Relaxed structures from a DFT study of one CO2 molecule in amorphous SiO2 of low density

They can include metastable forms, forms that only their symmetry keeps from distorting, and reference structures, such as a clean host or a free molecule. Many lattices were held, and may come from another functional. Learned potentials proposed many of the starting structures, and made any amorphous part.

A cell of the film with one added CO2 (1 C, 74 O and 36 Si atoms), relaxed in r2SCAN+rVV10:
111
Lattice="12.4494 0.5335 -0.5064 0.535 12.3085 0.1234 -0.499 0.114 12.1183" pbc="T T T"
O 7.392 6.509 -0.127
O 11.62 1.923 -0.015
Si 11.58 10.512 0.035
Si 7.786 3.304 0.055
Si 4.276 9.166 0.058
Si 10.778 3.228 0.432
O 9.21 2.83 0.685
O 11.184 6.369 0.655
Si 6.343 5.664 0.793
O 2.905 9.642 0.762
O 10.358 10.078 0.996
O 6.963 4.204 1.125
Si 2.055 6.271 1.274
O 1.205 7.653 1.257
O 5.179 8.565 1.26
O 0.437 10.136 1.494
O 1.89 0.275 1.672
O 11.487 3.978 1.698
Si 1.687 9.144 1.683
Si 12.002 5.528 1.799
O 1.147 5.122 1.963
O 3.429 6.609 2.075
O 6.024 6.35 2.227
Si 4.819 7.419 2.358
C 1.147 0.342 2.573
Si 10.287 9.871 2.598
O 8.738 9.591 3.018
O 11.26 8.665 3.054
O 2.139 9.113 3.224
O 11.721 6.117 3.273
O 10.783 11.212 3.388
O 0.411 0.409 3.478
O 4.63 8.15 3.777
O 6.637 10.911 4.04
Si 11.689 7.512 4.101
O 3.958 10.688 4.098
Si 3.417 9.155 4.205
Si 7.961 10.036 4.369
O 9.53 0.938 4.81
Si 5.268 11.25 4.849
Si 10.395 11.666 4.894
O 4.697 0.536 5.033
O 7.503 8.77 5.249
O 0.694 7.257 5.255
O 10.587 7.472 5.287
O 9.016 10.886 5.282
O 7.035 1.651 5.552
O 2.927 8.661 5.646
Si 8.624 1.766 5.849
O 9.035 3.329 5.758
O 11.565 11.298 5.937
Si 5.614 1.23 6.19
O 5.223 10.46 6.271
Si 1.709 7.883 6.358
O 4.846 2.505 6.811
O 7.546 5.277 6.806
Si 10.206 7.053 6.8
Si 7.448 8.483 6.839
O 10.111 5.44 6.908
Si 8.885 4.407 6.951
O 6.211 7.461 7.102
O 2.323 6.669 7.243
O 0.946 9.016 7.218
Si 12.484 10.807 7.156
O 8.854 7.801 7.262
O 8.922 1.222 7.361
O 6.415 12.415 7.47
Si 5.977 10.857 7.648
O 5.191 5.008 7.679
Si 6.441 5.995 7.739
O 7.228 9.827 7.738
O 11.367 7.46 7.824
O 2.922 4.035 7.891
Si 4.485 3.586 7.961
O 0.951 11.495 8.26
O 8.78 3.614 8.362
Si 2.392 5.5 8.37
O 11.596 10.281 8.424
Si 8.668 2.037 8.747
O 0.893 5.29 8.926
O 4.988 10.73 8.908
O 7.203 1.642 9.297
O 6.848 6.271 9.279
O 4.929 2.96 9.398
Si -0.101 6.414 9.497
O 3.341 5.968 9.6
Si 12.385 9.705 9.731
O 9.805 1.744 9.827
Si 1.375 11.681 9.833
O 0.672 7.762 9.956
O 2.935 12.088 9.952
Si 5.833 1.823 10.148
Si 4.457 11.559 10.196
O 4.935 0.488 10.305
O 11.625 6.361 10.278
O -0.127 0.427 10.48
O 1.122 10.237 10.549
O 9.079 6.578 10.602
Si 7.585 5.979 10.667
Si 10.925 1.108 10.784
O 7.577 4.367 10.885
O 11.353 9.545 10.971
Si 3.354 6.426 11.136
Si 10.429 5.984 11.244
O 3.531 8.041 11.157
O 10.344 4.371 11.303
O 10.83 12.024 11.412
O 4.468 10.536 11.45
O 6.319 2.233 11.647
O 1.975 5.975 11.882
O 4.529 5.672 11.964

A cell of the film with one added CO2 (1 C, 74 O and 36 Si atoms), relaxed in r2SCAN+rVV10:
111
Lattice="12.4494 0.5335 -0.5064 0.535 12.3085 0.1234 -0.499 0.114 12.1183" pbc="T T T"
O 7.387 6.511 -0.142
O 11.574 1.906 -0.038
Si 7.756 3.302 0.036
Si 4.25 9.181 0.044
Si 11.554 10.504 0.009
Si 10.747 3.22 0.4
O 11.171 6.367 0.607
O 9.178 2.829 0.669
Si 6.33 5.67 0.772
O 2.899 9.7 0.761
O 10.335 10.075 0.976
O 6.933 4.204 1.104
Si 2.044 6.277 1.242
O 1.218 7.67 1.194
O 5.153 8.565 1.239
O 0.413 10.136 1.462
O 11.468 3.978 1.657
Si 1.672 9.161 1.656
Si 11.981 5.527 1.756
O 1.129 5.132 1.929
O 3.415 6.601 2.05
O 6.011 6.355 2.207
Si 4.8 7.415 2.337
Si 10.268 9.868 2.577
O 11.244 8.662 3.03
O 8.72 9.586 2.999
O 11.699 6.114 3.231
O 2.115 9.088 3.199
O 10.764 11.206 3.374
O 4.608 8.139 3.759
O 6.615 10.906 4.011
Si 11.666 7.501 4.07
O 3.939 10.675 4.067
Si 3.393 9.146 4.179
Si 7.937 10.03 4.345
O 9.511 0.932 4.788
Si 5.243 11.242 4.819
Si 10.367 11.659 4.879
O 4.673 0.529 5.002
O 0.668 7.242 5.233
O 10.557 7.452 5.248
O 7.481 8.765 5.225
O 8.987 10.883 5.263
O 7.011 1.644 5.514
O 2.899 8.659 5.621
O 9.007 3.325 5.735
Si 8.597 1.762 5.821
O 11.537 11.29 5.923
Si 5.59 1.226 6.156
O 5.203 10.456 6.244
Si 1.685 7.873 6.331
O 4.826 2.506 6.772
O 7.524 5.276 6.789
Si 10.184 7.043 6.768
Si 7.43 8.483 6.816
Si 8.858 4.4 6.932
O 10.086 5.431 6.889
O 6.192 7.463 7.081
Si 12.457 10.79 7.139
O 2.311 6.662 7.211
O 8.838 7.8 7.235
O 0.919 9.003 7.194
O 8.887 1.212 7.331
O 6.391 12.416 7.44
O 5.161 5.014 7.639
Si 5.956 10.857 7.62
Si 6.415 5.996 7.716
O 7.208 9.828 7.712
O 11.359 7.451 7.774
Si 4.473 3.584 7.927
O 2.906 4.026 7.88
O 0.926 11.478 8.243
O 8.747 3.602 8.338
Si 2.38 5.498 8.342
O 11.572 10.264 8.407
Si 8.644 2.024 8.722
O 0.881 5.281 8.894
O 4.963 10.729 8.878
Si 12.325 6.93 8.952
O 7.189 1.623 9.288
O 6.807 6.267 9.261
O 4.932 2.962 9.358
O 3.323 5.979 9.575
Si 12.361 9.683 9.713
O 9.8 1.731 9.779
Si 1.352 11.655 9.816
O 0.645 7.741 9.934
O 2.91 12.08 9.939
Si 5.813 1.822 10.128
O 11.589 6.338 10.225
Si 4.439 11.556 10.169
O 4.91 0.489 10.272
O -0.141 0.397 10.479
O 1.107 10.208 10.526
Si 7.559 5.975 10.642
O 9.052 6.574 10.56
Si 10.897 1.094 10.761
O 7.539 4.364 10.862
O 11.328 9.53 10.951
Si 3.336 6.439 11.11
O 3.474 8.058 11.148
Si 10.399 5.969 11.202
O 0.739 3.204 11.322
O 10.284 4.362 11.272
O 4.458 10.536 11.425
O 10.793 12.008 11.375
O 6.294 2.228 11.628
C 1.855 2.961 11.563
O 2.973 2.717 11.803
O 4.521 5.702 11.934
O 1.968 5.952 11.857

A cell of the film with one added CO2 (1 C, 74 O and 36 Si atoms), relaxed in r2SCAN+rVV10:
111
Lattice="12.4494 0.5335 -0.5064 0.535 12.3085 0.1234 -0.499 0.114 12.1183" pbc="T T T"
O 7.453 6.511 -0.107
O 11.616 1.885 0.029
Si 7.805 3.304 0.083
Si 4.286 9.185 0.086
Si 11.569 10.479 0.069
Si 10.8 3.207 0.467
O 11.245 6.351 0.64
O 9.225 2.835 0.726
Si 6.382 5.684 0.806
O 2.929 9.7 0.797
O 10.357 10.046 1.038
O 6.978 4.214 1.142
O 1.262 7.661 1.249
Si 2.096 6.269 1.29
O 5.189 8.579 1.285
O 0.438 10.119 1.504
O 11.515 3.975 1.719
Si 1.708 9.158 1.696
Si 12.04 5.522 1.81
O 1.187 5.128 1.99
O 3.468 6.6 2.095
O 6.065 6.373 2.239
Si 4.845 7.425 2.381
Si 10.3 9.856 2.64
O 11.29 8.663 3.09
O 8.755 9.569 3.063
O 2.159 9.107 3.235
O 11.747 6.118 3.28
O 10.789 11.202 3.427
O 4.646 8.152 3.802
Si 11.72 7.502 4.126
O 3.995 10.701 4.087
O 6.666 10.928 4.061
Si 3.44 9.175 4.21
Si 7.97 10.029 4.403
O 9.547 0.919 4.855
Si 5.289 11.265 4.859
Si 10.403 11.646 4.938
O 4.726 0.55 5.053
O 0.726 7.249 5.282
O 10.614 7.459 5.308
O 7.482 8.77 5.273
O 9.028 10.864 5.327
O 7.061 1.663 5.594
O 2.932 8.722 5.658
O 9.08 3.318 5.8
Si 8.652 1.761 5.893
O 11.583 11.274 5.97
Si 5.638 1.233 6.22
O 5.227 10.473 6.281
Si 1.746 7.898 6.368
O 7.573 5.261 6.831
Si 10.21 7.057 6.821
O 4.862 2.498 6.851
O 10.129 5.446 6.945
Si 7.439 8.478 6.861
Si 8.917 4.398 6.99
O 6.217 7.441 7.125
O 2.424 6.698 7.224
Si 12.496 10.784 7.194
O 8.854 7.805 7.265
O 0.96 8.992 7.261
O 8.941 1.212 7.404
O 6.435 12.409 7.491
O 5.218 4.999 7.716
Si 5.973 10.859 7.665
Si 6.472 5.982 7.765
O 7.21 9.814 7.768
O 2.944 4.05 7.911
O 11.349 7.489 7.859
Si 4.503 3.583 7.995
O 0.961 11.471 8.303
O 12.022 3.35 8.44
O 8.796 3.608 8.4
Si 2.449 5.539 8.358
O 11.601 10.267 8.46
Si 8.675 2.033 8.785
O 0.925 5.355 8.85
O 4.97 10.749 8.917
O 7.198 1.648 9.313
O 6.889 6.267 9.301
O 4.93 2.968 9.439
Si -0.091 6.415 9.49
O 3.366 6 9.612
C 0.416 2.927 9.749
Si 12.378 9.683 9.77
O 9.784 1.72 9.886
Si 1.371 11.644 9.88
O 0.67 7.745 10
O 2.923 12.081 10.005
Si 5.838 1.829 10.178
O 11.674 6.259 10.243
Si 4.458 11.566 10.219
O 4.933 0.497 10.328
O -0.152 0.363 10.539
O 1.255 3.019 10.557
O 9.133 6.55 10.602
O 1.128 10.2 10.591
Si 7.632 5.97 10.684
Si 10.896 1.066 10.838
O 7.606 4.359 10.908
O 11.338 9.516 11
Si 10.478 5.94 11.24
Si 3.377 6.442 11.152
O 3.519 8.062 11.191
O 10.379 4.331 11.321
O 4.494 10.541 11.47
O 10.786 11.986 11.451
O 6.339 2.231 11.675
O 2.012 5.962 11.901
O 4.575 5.712 11.967

A cell of the film with one added CO2 (1 C, 74 O and 36 Si atoms), relaxed in r2SCAN+rVV10:
111
Lattice="12.5069 0.0057 0.1266 0.0006 11.9632 -0.1631 0.1262 -0.1593 12.4645" pbc="T T T"
O 10.326 1.217 0.121
Si 12.271 10.355 0.212
O 6.273 5.522 0.267
O 3.713 3.195 0.568
Si 6.986 1.192 0.711
Si 3.848 1.597 0.733
Si 7.522 6.383 0.824
O 0.612 11.529 0.834
O 5.402 1.23 1.143
Si 2.496 7.099 1.137
O 3.255 5.67 1.155
Si 12.13 5.769 1.186
O 0.906 6.744 1.198
O 11.286 9.566 1.23
O 8.562 5.412 1.596
Si 9.786 1.132 1.666
O 2.797 1.024 1.802
O 8.171 1.374 1.802
O 10.886 6.553 1.855
O 7.064 7.528 1.891
O 12.298 4.358 1.985
Si 1.643 11.932 2.029
O 10.135 11.676 2.208
O 10.568 2.305 2.431
O 2.987 8.02 2.356
Si 10.29 10.073 2.413
O 8.808 9.41 2.456
O 2.369 10.585 2.529
Si 9.659 5.901 2.7
Si 11.33 3.58 3.036
Si 7.948 8.183 3.091
Si 2.449 9.191 3.332
O 0.781 0.667 3.364
O 2.923 3.743 3.585
O 10.216 4.649 3.553
O 8.987 7.039 3.627
O 0.98 8.745 3.802
O 11.011 9.624 3.778
C 2.368 4.721 3.896
O 12.292 3.072 4.215
O 1.815 5.705 4.209
O 6.978 8.586 4.312
Si 0.364 1.643 4.57
O 3.422 9.382 4.593
Si 12.176 9.128 4.764
O 11.719 0.921 5.549
O 1.611 1.965 5.537
O 11.737 7.829 5.615
O 12.506 10.373 5.766
O 9.966 11.041 5.832
Si 6.817 8.945 5.883
O 7.422 10.437 6.093
Si 3.751 9.52 6.163
Si 11.456 11.532 6.204
O 5.273 8.992 6.341
O 3.517 11.053 6.653
O 7.689 7.914 6.812
Si 8.759 10.868 6.873
O 2.757 8.611 7.038
Si 1.776 2.431 7.073
Si 11.755 7.281 7.139
O 1.878 4.03 7.198
O 12.325 5.759 7.248
O 3.066 1.608 7.613
O 10.226 7.316 7.65
O 8.573 0.306 7.795
O 11.548 11.803 7.8
Si 8.86 8.121 7.941
O 0.272 8.196 7.908
O 9.164 9.715 7.95
Si 3.023 0.033 8.032
O 0.488 2.018 7.973
Si 1.068 5.18 7.997
O 2.131 6.383 8.219
Si 1.87 7.988 8.216
O 1.519 11.674 8.414
Si 0.164 0.613 8.709
O 4.002 11.764 9.103
Si 8.405 0.476 9.379
O 0.52 4.623 9.438
O 8.379 7.649 9.397
O 7.93 2 9.591
O 2.318 8.64 9.646
O 7.327 11.329 9.703
O 9.723 0.182 10.227
O 12.168 0.923 10.348
O 5.481 1.622 10.408
O 6.603 4.095 10.382
O 6.191 6.725 10.493
Si 6.812 2.522 10.62
Si 4.553 0.311 10.663
O 1.012 6.769 10.745
Si 7.524 7.633 10.747
Si 0.719 5.197 10.937
Si 1.825 8.107 11.1
Si 6.837 10.693 11.111
Si 10.948 0.294 11.241
O 4.308 4.947 11.213
Si 5.873 5.296 11.187
O 7.154 9.134 11.201
O 5.254 10.968 11.156
O 11.45 10.799 11.524
O 1.885 4.365 11.713
O 3.49 0.781 11.781
O 0.905 9.188 11.835
O 8.326 6.938 11.982
O 7.321 2.257 12.132
O 11.969 5.192 12.095
O 2.961 7.697 12.189
O 7.472 11.546 12.338
Si 3.347 4.427 12.406

A cell of the film with one added CO2 (1 C, 74 O and 36 Si atoms), relaxed in r2SCAN+rVV10:
111
Lattice="12.5069 0.0057 0.1266 0.0006 11.9632 -0.1631 0.1262 -0.1593 12.4645" pbc="T T T"
O 10.326 1.18 0.111
Si 12.251 10.341 0.172
O 6.256 5.517 0.271
O 3.657 3.16 0.639
Si 6.985 1.157 0.676
Si 3.835 1.559 0.719
Si 7.503 6.397 0.805
O 0.589 11.517 0.795
O 5.4 1.209 1.101
O 3.272 5.658 1.139
Si 2.499 7.074 1.13
Si 12.122 5.755 1.199
O 0.909 6.717 1.209
O 11.242 9.572 1.181
O 8.556 5.438 1.57
Si 9.778 1.116 1.654
O 2.822 0.917 1.784
O 8.158 1.327 1.779
O 10.886 6.56 1.865
O 7.052 7.552 1.863
O 12.269 4.349 2.007
Si 1.598 11.905 2.011
O 10.15 11.68 2.226
O 2.983 8.005 2.347
O 10.52 2.321 2.402
Si 10.291 10.072 2.401
O 8.801 9.429 2.464
O 2.23 10.537 2.573
Si 9.64 5.917 2.689
Si 11.277 3.581 3.04
Si 7.928 8.199 3.073
O 0.745 0.724 3.295
Si 2.415 9.14 3.346
O 10.166 4.657 3.546
O 8.963 7.055 3.612
O 11.055 9.594 3.735
O 0.989 8.6 3.862
O 12.185 3.057 4.249
O 6.944 8.602 4.283
Si 0.328 1.644 4.545
O 3.411 9.366 4.584
Si 12.17 9.065 4.761
O 11.737 0.855 5.536
O 1.598 1.993 5.474
O 11.67 7.794 5.623
O 12.524 10.315 5.75
O 9.984 10.964 5.832
Si 6.801 8.95 5.857
O 7.42 10.436 6.073
Si 3.735 9.512 6.154
Si 11.473 11.472 6.195
O 5.263 9.002 6.335
O 3.489 11.046 6.63
O 7.679 7.907 6.765
Si 8.759 10.842 6.863
Si 1.75 2.434 7.021
O 2.749 8.599 7.035
O 1.846 4.026 7.188
Si 11.723 7.266 7.155
O 12.282 5.74 7.282
O 3.04 1.609 7.557
O 8.562 4.679 7.738
O 10.201 7.307 7.683
O 8.599 0.295 7.765
O 11.557 11.751 7.79
O 0.459 1.994 7.908
Si 8.818 8.1 7.924
O 0.256 8.19 7.892
Si 3.012 0.044 8.002
Si 1.045 5.161 8.009
O 9.117 9.696 7.964
O 2.104 6.372 8.211
Si 1.853 7.977 8.208
O 1.522 11.683 8.418
Si 0.155 0.606 8.683
C 9.196 4.614 8.717
O 4.015 11.799 9.057
Si 8.399 0.477 9.345
O 0.524 4.587 9.45
O 8.301 7.589 9.354
O 7.923 2.006 9.54
O 2.299 8.622 9.641
O 9.832 4.557 9.698
O 7.302 11.347 9.662
O 9.7 0.182 10.216
O 12.145 0.94 10.313
O 5.476 1.648 10.386
O 6.643 4.101 10.382
O 6.123 6.704 10.495
Si 4.544 0.339 10.627
Si 6.823 2.519 10.597
O 1.006 6.737 10.742
Si 7.461 7.615 10.714
Si 0.705 5.167 10.948
Si 1.812 8.079 11.095
O 7.101 9.127 11.124
Si 6.811 10.692 11.062
O 5.233 10.991 11.123
Si 10.94 0.288 11.212
O 4.312 4.839 11.218
Si 5.856 5.266 11.193
O 11.463 10.788 11.458
O 3.475 0.806 11.742
O 1.872 4.338 11.729
O 0.886 9.154 11.83
O 8.28 6.948 11.95
O 7.342 2.219 12.098
O 11.962 5.176 12.111
O 2.953 7.677 12.181
O 7.463 11.511 12.302
Si 3.332 4.385 12.425

A cell of the film with one added CO2 (1 C, 74 O and 36 Si atoms), relaxed in r2SCAN+rVV10:
111
Lattice="12.5069 0.0057 0.1266 0.0006 11.9632 -0.1631 0.1262 -0.1593 12.4645" pbc="T T T"
O 10.338 1.183 0.115
Si 12.256 10.344 0.176
O 6.251 5.511 0.273
Si 6.999 1.183 0.662
Si 3.841 1.556 0.716
O 3.623 3.152 0.661
Si 7.498 6.393 0.803
O 0.599 11.514 0.805
O 5.414 1.233 1.094
O 3.261 5.654 1.144
Si 2.49 7.071 1.127
Si 12.112 5.757 1.192
O 0.899 6.718 1.198
O 11.236 9.578 1.176
O 8.552 5.435 1.569
Si 9.784 1.121 1.656
O 2.87 0.857 1.788
O 8.163 1.339 1.776
O 10.877 6.563 1.858
O 7.051 7.548 1.862
O 12.26 4.353 2
O 5.331 10.271 2.015
Si 1.605 11.901 2.022
O 10.149 11.684 2.23
O 2.958 8.001 2.349
O 10.524 2.322 2.411
Si 10.289 10.075 2.4
O 8.797 9.436 2.468
O 2.19 10.532 2.631
Si 9.633 5.921 2.686
Si 11.275 3.589 3.043
C 5.34 10.966 2.956
Si 7.922 8.202 3.069
O 0.764 0.775 3.274
Si 2.393 9.117 3.368
O 10.162 4.664 3.547
O 8.957 7.059 3.611
O 11.062 9.595 3.728
O 0.98 8.561 3.899
O 5.354 11.656 3.898
O 12.186 3.08 4.256
O 6.938 8.614 4.279
Si 0.343 1.67 4.54
O 3.416 9.338 4.587
Si 12.157 9.062 4.773
O 11.762 0.862 5.525
O 1.612 2.019 5.47
O 11.625 7.811 5.643
O 12.527 10.319 5.746
O 9.994 10.988 5.819
Si 6.809 8.953 5.861
O 7.437 10.432 6.072
Si 3.739 9.51 6.158
Si 11.485 11.485 6.187
O 5.27 9.007 6.339
O 3.482 11.042 6.629
O 7.687 7.903 6.762
Si 8.777 10.842 6.857
Si 1.765 2.442 7.021
O 2.753 8.596 7.039
O 1.865 4.032 7.201
Si 11.711 7.262 7.166
O 12.301 5.746 7.263
O 3.051 1.609 7.552
O 10.194 7.279 7.71
O 8.609 0.287 7.77
O 11.567 11.762 7.782
O 0.472 2.001 7.905
Si 8.823 8.098 7.929
O 0.253 8.188 7.895
O 9.151 9.688 7.943
Si 3.018 0.046 8
Si 1.049 5.167 8.007
O 2.107 6.375 8.225
Si 1.85 7.979 8.212
O 1.53 11.692 8.425
Si 0.162 0.615 8.681
O 4.027 11.804 9.052
Si 8.402 0.468 9.349
O 0.506 4.599 9.446
O 8.272 7.627 9.358
O 7.927 1.997 9.54
O 2.295 8.629 9.643
O 7.311 11.328 9.662
O 9.702 0.178 10.224
O 12.144 0.951 10.309
O 5.485 1.656 10.392
O 6.639 4.111 10.372
O 6.105 6.711 10.508
Si 4.551 0.347 10.624
Si 6.833 2.532 10.587
O 1 6.743 10.744
Si 7.444 7.623 10.723
Si 0.703 5.173 10.945
Si 1.814 8.081 11.097
Si 6.811 10.695 11.072
O 5.236 11.003 11.127
Si 10.947 0.292 11.212
O 4.31 4.822 11.228
Si 5.851 5.264 11.194
O 7.091 9.13 11.161
O 11.48 10.795 11.457
O 3.478 0.819 11.734
O 1.865 4.341 11.725
O 0.893 9.154 11.842
O 8.275 6.94 11.945
O 7.357 2.248 12.092
O 11.951 5.177 12.101
O 2.955 7.67 12.179
O 7.475 11.537 12.29
Si 3.322 4.379 12.432

A cell of the film with one added CO2 (1 C, 74 O and 36 Si atoms), relaxed in r2SCAN+rVV10:
111
Lattice="12.5069 0.0057 0.1266 0.0006 11.9632 -0.1631 0.1262 -0.1593 12.4645" pbc="T T T"
O 10.304 1.182 0.12
Si 12.22 10.347 0.189
O 6.227 5.518 0.279
O 3.615 3.163 0.623
Si 6.954 1.169 0.668
Si 3.801 1.564 0.708
Si 7.472 6.394 0.821
O 0.553 11.518 0.822
O 5.37 1.23 1.085
O 3.236 5.656 1.141
Si 2.468 7.075 1.133
Si 12.09 5.759 1.195
O 0.877 6.721 1.207
O 11.192 9.583 1.183
O 8.521 5.432 1.588
Si 9.748 1.126 1.659
O 2.793 0.923 1.779
O 8.125 1.347 1.777
O 10.852 6.561 1.86
O 7.026 7.551 1.88
O 12.237 4.351 1.997
Si 1.58 11.907 2.024
O 10.098 11.688 2.24
O 10.494 2.326 2.409
O 2.955 8.003 2.351
Si 10.255 10.081 2.414
O 8.766 9.438 2.501
O 2.223 10.541 2.58
Si 9.615 5.917 2.696
Si 11.256 3.585 3.042
Si 7.898 8.196 3.094
O 0.736 0.724 3.316
Si 2.398 9.143 3.352
O 6.281 11.684 3.527
O 10.15 4.662 3.555
O 8.943 7.055 3.622
O 11.04 9.615 3.737
O 0.967 8.611 3.866
C 7.072 0.381 4.242
O 12.177 3.065 4.243
O 6.918 8.574 4.314
Si 0.313 1.655 4.556
O 3.394 9.354 4.593
O 7.858 1.046 4.792
Si 12.152 9.085 4.766
O 11.718 0.873 5.548
O 1.58 2.011 5.487
O 11.64 7.821 5.629
O 12.516 10.336 5.75
O 9.977 10.961 5.84
Si 6.778 8.934 5.884
O 7.416 10.417 6.086
Si 3.713 9.518 6.161
Si 11.46 11.486 6.201
O 5.24 9.008 6.358
O 3.468 11.057 6.624
O 7.648 7.895 6.803
Si 8.757 10.834 6.874
Si 1.739 2.445 7.035
O 2.721 8.617 7.049
O 1.843 4.035 7.209
Si 11.7 7.271 7.152
O 12.287 5.755 7.25
O 3.029 1.615 7.564
O 10.177 7.285 7.681
O 8.582 0.282 7.777
O 11.543 11.762 7.797
O 0.45 2.006 7.925
Si 8.808 8.091 7.945
O 0.226 8.196 7.901
Si 2.996 0.048 8.004
Si 1.028 5.177 8.006
O 9.12 9.684 7.967
O 2.084 6.387 8.228
Si 1.823 7.991 8.22
O 1.507 11.691 8.426
Si 0.14 0.615 8.693
O 4.005 11.793 9.053
Si 8.377 0.472 9.354
O 0.475 4.615 9.443
O 8.298 7.609 9.385
O 7.895 1.998 9.54
O 2.263 8.642 9.653
O 7.286 11.334 9.671
O 9.679 0.185 10.226
O 12.125 0.948 10.322
O 5.452 1.648 10.392
O 6.607 4.104 10.384
O 6.108 6.711 10.506
Si 4.523 0.335 10.627
Si 6.799 2.524 10.592
O 0.969 6.756 10.747
Si 7.445 7.618 10.734
Si 0.675 5.185 10.942
Si 1.783 8.092 11.106
Si 6.789 10.69 11.074
O 5.211 10.99 11.128
Si 10.92 0.292 11.219
O 4.283 4.858 11.219
Si 5.832 5.271 11.197
O 7.079 9.127 11.158
O 11.448 10.793 11.463
O 3.444 0.8 11.734
O 1.841 4.353 11.715
O 0.863 9.159 11.859
O 8.261 6.944 11.971
O 7.325 2.229 12.093
O 11.927 5.184 12.103
O 2.926 7.677 12.184
O 7.44 11.521 12.308
Si 3.299 4.394 12.417

A cell of the film with one added CO2 (1 C, 74 O and 36 Si atoms), relaxed in r2SCAN+rVV10:
111
Lattice="12.5069 0.0057 0.1266 0.0006 11.9632 -0.1631 0.1262 -0.1593 12.4645" pbc="T T T"
O 10.206 1.183 0.111
Si 12.164 10.344 0.204
O 6.163 5.511 0.26
O 3.593 3.182 0.613
Si 6.874 1.172 0.702
Si 3.737 1.58 0.734
Si 7.411 6.38 0.807
O 0.505 11.515 0.831
O 5.291 1.209 1.136
Si 2.393 7.08 1.145
O 3.161 5.659 1.161
Si 12.021 5.762 1.188
O 0.803 6.729 1.201
O 11.159 9.569 1.213
O 8.459 5.417 1.575
Si 9.671 1.116 1.659
O 2.697 0.996 1.807
O 8.054 1.344 1.797
O 10.783 6.556 1.859
O 6.951 7.527 1.87
O 12.169 4.344 1.97
Si 1.529 11.915 2.03
O 10.03 11.671 2.22
O 10.44 2.305 2.408
O 2.878 7.994 2.376
Si 10.176 10.066 2.41
O 8.69 9.41 2.452
O 2.244 10.565 2.539
Si 9.547 5.903 2.689
Si 11.202 3.575 3.024
Si 7.827 8.179 3.076
Si 2.331 9.172 3.34
O 0.672 0.67 3.354
O 10.09 4.646 3.542
O 8.867 7.038 3.615
O 0.866 8.714 3.811
O 10.901 9.598 3.767
O 12.144 3.059 4.21
O 1.715 5.668 4.331
O 6.849 8.579 4.293
C 2.852 5.456 4.516
Si 0.258 1.652 4.558
O 3.305 9.361 4.601
O 3.986 5.255 4.703
Si 12.059 9.104 4.764
O 1.524 2.014 5.491
O 11.647 0.91 5.562
O 11.618 7.811 5.624
O 12.392 10.352 5.761
O 9.86 11.05 5.813
Si 6.706 8.937 5.865
O 7.318 10.428 6.066
Si 3.64 9.511 6.168
Si 11.354 11.52 6.199
O 5.165 8.994 6.341
O 3.394 11.043 6.651
O 7.582 7.905 6.788
Si 8.651 10.861 6.851
Si 1.669 2.437 7.044
O 2.652 8.595 7.044
O 1.778 4.032 7.204
Si 11.641 7.27 7.151
O 12.211 5.748 7.269
O 2.95 1.601 7.584
O 10.112 7.304 7.663
O 8.456 0.291 7.786
O 11.435 11.788 7.796
O 0.375 2.01 7.93
Si 8.743 8.114 7.926
O 0.163 8.188 7.913
O 9.058 9.706 7.923
Si 2.905 0.034 8.023
Si 0.96 5.17 8.01
O 2.022 6.376 8.223
Si 1.76 7.981 8.226
O 1.404 11.68 8.416
Si 12.553 0.624 8.819
O 3.887 11.773 9.093
Si 8.289 0.449 9.372
O 0.423 4.603 9.45
O 8.239 7.655 9.378
O 7.827 1.976 9.595
O 2.211 8.634 9.654
O 7.201 11.308 9.687
O 9.603 0.136 10.22
O 12.035 0.943 10.324
O 5.372 1.619 10.404
O 6.506 4.083 10.376
O 6.06 6.705 10.482
Si 6.709 2.509 10.617
Si 4.435 0.315 10.656
O 0.931 6.748 10.746
Si 7.389 7.622 10.73
Si 0.619 5.181 10.947
Si 1.729 8.092 11.11
Si 6.708 10.679 11.097
O 5.127 10.968 11.149
Si 10.835 0.279 11.223
O 4.201 4.9 11.218
Si 5.761 5.274 11.182
O 7.007 9.117 11.191
O 11.376 10.793 11.492
O 1.775 4.345 11.734
O 3.373 0.791 11.774
O 0.798 9.161 11.85
O 8.204 6.932 11.958
O 7.21 2.244 12.132
O 11.861 5.196 12.093
O 2.864 7.689 12.203
O 7.354 11.529 12.32
Si 3.239 4.407 12.423
